Relaxed surfaces of Nb3Zn3N (Fd-3m)

Miller indices refer to the conventional cell with roughly a = 11.7 Å. A slab's termination, or an adsorbate's site, needn't be the most stable one. Unless it was free, the lattice is the bulk crystal's, which may come from another functional.

A (110) slab (12 N, 36 Nb and 36 Zn atoms), relaxed in RPBE with the first 44 atoms held:
84
Lattice="8.3236 0 0 0 11.7713 0 0 0 25.8914" pbc="T T F"
Zn 2.081 0.504 6.133
Zn 6.243 11.267 6.133
Nb 4.653 4.286 6.583
Nb 7.832 4.286 6.583
Nb 0.491 7.486 6.583
Nb 3.67 7.486 6.583
Zn 2.081 2.881 6.656
N 6.243 2.94 6.707
N 2.081 8.832 6.707
Zn 6.243 8.89 6.656
Zn 2.081 5.37 7.285
Zn 6.243 6.401 7.285
Nb 4.775 1.516 7.448
Nb 7.71 1.516 7.448
Nb 0.614 10.255 7.448
Nb 3.548 10.255 7.448
N 0 0 8.92
N 4.162 0 8.92
Nb 2.081 0.619 8.926
Zn 0.741 3.419 8.917
Zn 3.421 3.419 8.917
Nb 6.243 3.647 8.91
Zn 0 5.886 8.921
Zn 4.162 5.886 8.921
Nb 2.081 8.124 8.91
Zn 4.903 8.352 8.917
Zn 7.583 8.352 8.917
Nb 6.243 11.152 8.926
Zn 2.081 5.386 10.302
Zn 6.243 6.386 10.302
Nb 4.739 1.471 10.431
Nb 7.746 1.471 10.431
Nb 0.578 10.3 10.431
Nb 3.584 10.3 10.431
Zn 2.081 2.943 11.009
N 6.243 2.943 11.009
N 2.081 8.828 11.009
Zn 6.243 8.828 11.009
Nb 4.739 4.414 11.586
Nb 7.746 4.414 11.586
Nb 0.578 7.357 11.586
Nb 3.584 7.357 11.586
Zn 2.081 0.5 11.716
Zn 6.243 11.271 11.716
Zn 0 0 13.078
Zn 4.162 0 13.078
Nb 6.243 2.269 13.105
Zn 0.71 2.452 13.105
Zn 3.452 2.452 13.105
Nb 2.081 5.214 13.124
N 0 5.886 13.071
N 4.162 5.886 13.071
Nb 6.243 6.557 13.124
Zn 4.872 9.32 13.105
Zn 7.614 9.32 13.105
Nb 2.081 9.502 13.105
Zn 2.081 0.47 14.458
Zn 6.243 11.302 14.458
Nb 4.746 4.434 14.588
Nb 7.739 4.434 14.588
Nb 0.584 7.338 14.588
Nb 3.578 7.338 14.588
N 6.243 2.924 15.126
N 2.081 8.847 15.126
Zn 2.081 2.913 15.231
Zn 6.243 8.858 15.231
Nb 4.74 1.491 15.828
Nb 7.746 1.491 15.828
Nb 0.578 10.28 15.828
Nb 3.584 10.28 15.828
Zn 2.081 5.356 15.923
Zn 6.243 6.415 15.923
Nb 6.243 3.79 17.008
Nb 2.081 7.982 17.008
N 0 0 17.173
N 4.162 0 17.173
Nb 2.081 0.618 17.155
Zn 0 5.886 17.241
Zn 4.162 5.886 17.241
Nb 6.243 11.153 17.155
Zn 0.719 3.385 17.431
Zn 3.442 3.385 17.431
Zn 4.881 8.386 17.431
Zn 7.604 8.386 17.431

A (110) slab with H added as an adsorbate (1 H, 12 N, 36 Nb and 36 Zn atoms), relaxed in RPBE with the first 42 atoms held:
85
Lattice="8.3236 0 0 0 11.7713 0 0 0 25.8914" pbc="T T F"
Zn 0.72 3.385 5.969
Zn 3.441 3.385 5.969
Zn 4.882 8.386 5.969
Zn 7.603 8.386 5.969
N 0 0 6.224
N 4.162 0 6.224
Nb 2.081 0.616 6.241
Zn 0 5.886 6.166
Zn 4.162 5.886 6.166
Nb 6.243 11.155 6.241
Nb 6.243 3.795 6.387
Nb 2.081 7.977 6.387
Zn 2.081 5.356 7.49
Zn 6.243 6.415 7.49
Nb 4.74 1.491 7.571
Nb 7.745 1.491 7.571
Nb 0.579 10.281 7.571
Nb 3.583 10.281 7.571
Zn 2.081 2.916 8.175
Zn 6.243 8.856 8.175
N 6.243 2.922 8.271
N 2.081 8.849 8.271
Nb 4.74 4.427 8.798
Nb 7.746 4.427 8.798
Nb 0.578 7.344 8.798
Nb 3.584 7.344 8.798
Zn 2.081 0.473 8.936
Zn 6.243 11.298 8.936
Zn 0 0 10.302
Zn 4.162 0 10.302
Nb 6.243 2.288 10.302
Zn 0.707 2.443 10.302
Zn 3.455 2.443 10.302
Nb 2.081 5.231 10.302
N 0 5.886 10.302
N 4.162 5.886 10.302
Nb 6.243 6.54 10.302
Zn 4.869 9.328 10.302
Zn 7.617 9.328 10.302
Nb 2.081 9.483 10.302
Zn 2.081 0.5 11.676
Zn 6.243 11.271 11.676
Nb 4.731 4.425 11.821
Nb 7.761 4.425 11.825
Nb 0.563 7.346 11.825
Nb 3.592 7.346 11.821
Zn 2.071 2.937 12.391
N 6.245 2.947 12.39
N 2.079 8.825 12.39
Zn 6.253 8.834 12.391
Nb 4.742 1.474 12.967
Nb 7.748 1.467 12.969
Nb 0.576 10.305 12.969
Nb 3.581 10.298 12.967
Zn 2.072 5.373 13.073
Zn 6.252 6.398 13.073
Zn 4.162 5.886 14.436
N 0 0 14.487
N 4.162 0 14.481
Nb 2.078 0.621 14.475
Zn 0.718 3.424 14.501
Zn 3.405 3.416 14.478
Nb 6.234 3.638 14.472
Zn 0 5.886 14.475
Nb 2.09 8.133 14.472
Zn 7.606 8.347 14.501
Zn 4.918 8.356 14.478
Nb 6.246 11.151 14.475
Nb 4.791 1.536 15.94
Nb 3.533 10.235 15.94
Nb 7.712 1.505 15.966
Zn 2.109 5.359 16.048
Zn 6.214 6.412 16.048
Nb 0.611 10.267 15.966
Zn 2.011 2.889 16.742
N 6.283 2.97 16.675
N 2.04 8.801 16.675
Zn 6.313 8.883 16.742
Nb 4.656 4.276 16.791
Nb 3.668 7.495 16.791
Nb 7.816 4.401 16.881
Nb 0.507 7.371 16.881
Zn 2.14 0.51 17.266
Zn 6.184 11.261 17.266
H 0 5.886 18.039
